Relaxed surfaces of Zr9O2N4 (P-3c1)

Miller indices refer to the conventional cell with roughly a = 5.7 Å, c = 15.7 Å. A slab's termination, or an adsorbate's site, needn't be the most stable one. Unless it was free, the lattice is the bulk crystal's, which may come from another functional.

A (0001) slab (8 N, 4 O and 18 Zr atoms), relaxed in RPBE with the first 18 atoms held:
30
Lattice="5.6909 0 0 -2.8455 4.9285 0 0 0 30.6633" pbc="T T F"
Zr 3.751 0.039 11.375
Zr 1.004 1.661 11.375
Zr 3.782 3.229 11.375
N 0 3.286 12.606
N 2.845 1.643 12.754
Zr -0.936 1.7 13.986
Zr 1.841 3.268 13.986
Zr -0.905 4.889 13.986
O 0 0 15.258
N 0 3.286 15.405
Zr 3.794 0 16.633
Zr 0.948 1.643 16.633
Zr -1.897 3.286 16.633
N 2.845 1.643 17.86
O 0 0 18.007
Zr 1.94 0.039 19.28
Zr 4.687 1.661 19.28
Zr 1.909 3.229 19.28
N 0 3.286 7.835
Zr -0.946 1.686 8.721
Zr 1.858 3.266 8.721
Zr -0.913 4.905 8.721
N 2.845 1.643 10.007
O 0 0 10.153
N 0 3.286 20.506
N 2.845 1.643 20.625
Zr 0.925 1.623 21.852
Zr -1.902 3.316 21.852
Zr 0.977 4.918 21.852
O 0 0 22.816

A (0001) slab with CO added as an adsorbate (1 C, 8 N, 5 O and 18 Zr atoms), relaxed in RPBE with the first 24 atoms held:
32
Lattice="5.6909 0 0 -2.8455 4.9285 0 0 0 30.6633" pbc="T T F"
N 0 3.286 6.585
Zr -0.946 1.686 7.471
Zr 1.858 3.266 7.471
Zr -0.913 4.905 7.471
N 2.845 1.643 8.757
O 0 0 8.903
Zr 3.751 0.039 10.125
Zr 1.004 1.661 10.125
Zr 3.782 3.229 10.125
N 0 3.286 11.356
N 2.845 1.643 11.504
Zr -0.936 1.7 12.736
Zr 1.841 3.268 12.736
Zr -0.905 4.889 12.736
O 0 0 14.008
N 0 3.286 14.155
Zr 3.794 0 15.383
Zr 0.948 1.643 15.383
Zr -1.897 3.286 15.383
N 2.845 1.643 16.61
O 0 0 16.757
Zr 1.94 0.039 18.03
Zr 4.687 1.661 18.03
Zr 1.909 3.229 18.03
N -0.007 3.268 19.333
N 2.869 1.601 19.404
Zr 3.672 0.065 20.738
Zr 0.92 1.683 20.692
Zr -1.787 3.237 20.716
O -0.864 1.61 21.662
C -1.093 4.789 21.91
O 2.264 1.013 22.336

A (0001) slab (8 N, 4 O and 18 Zr atoms), relaxed in RPBE with the first 24 atoms held:
30
Lattice="5.6909 0 0 -2.8455 4.9285 0 0 0 30.6633" pbc="T T F"
N 0 3.286 6.585
Zr -0.946 1.686 7.471
Zr 1.858 3.266 7.471
Zr -0.913 4.905 7.471
N 2.845 1.643 8.757
O 0 0 8.903
Zr 3.751 0.039 10.125
Zr 1.004 1.661 10.125
Zr 3.782 3.229 10.125
N 0 3.286 11.356
N 2.845 1.643 11.504
Zr -0.936 1.7 12.736
Zr 1.841 3.268 12.736
Zr -0.905 4.889 12.736
O 0 0 14.008
N 0 3.286 14.155
Zr 3.794 0 15.383
Zr 0.948 1.643 15.383
Zr -1.897 3.286 15.383
N 2.845 1.643 16.61
O 0 0 16.757
Zr 1.94 0.039 18.03
Zr 4.687 1.661 18.03
Zr 1.909 3.229 18.03
N -0.01 3.296 19.327
N 2.85 1.666 19.412
Zr 3.784 0.072 20.621
Zr 0.907 1.727 20.643
Zr -1.799 3.165 20.677
O -0.923 1.62 21.747
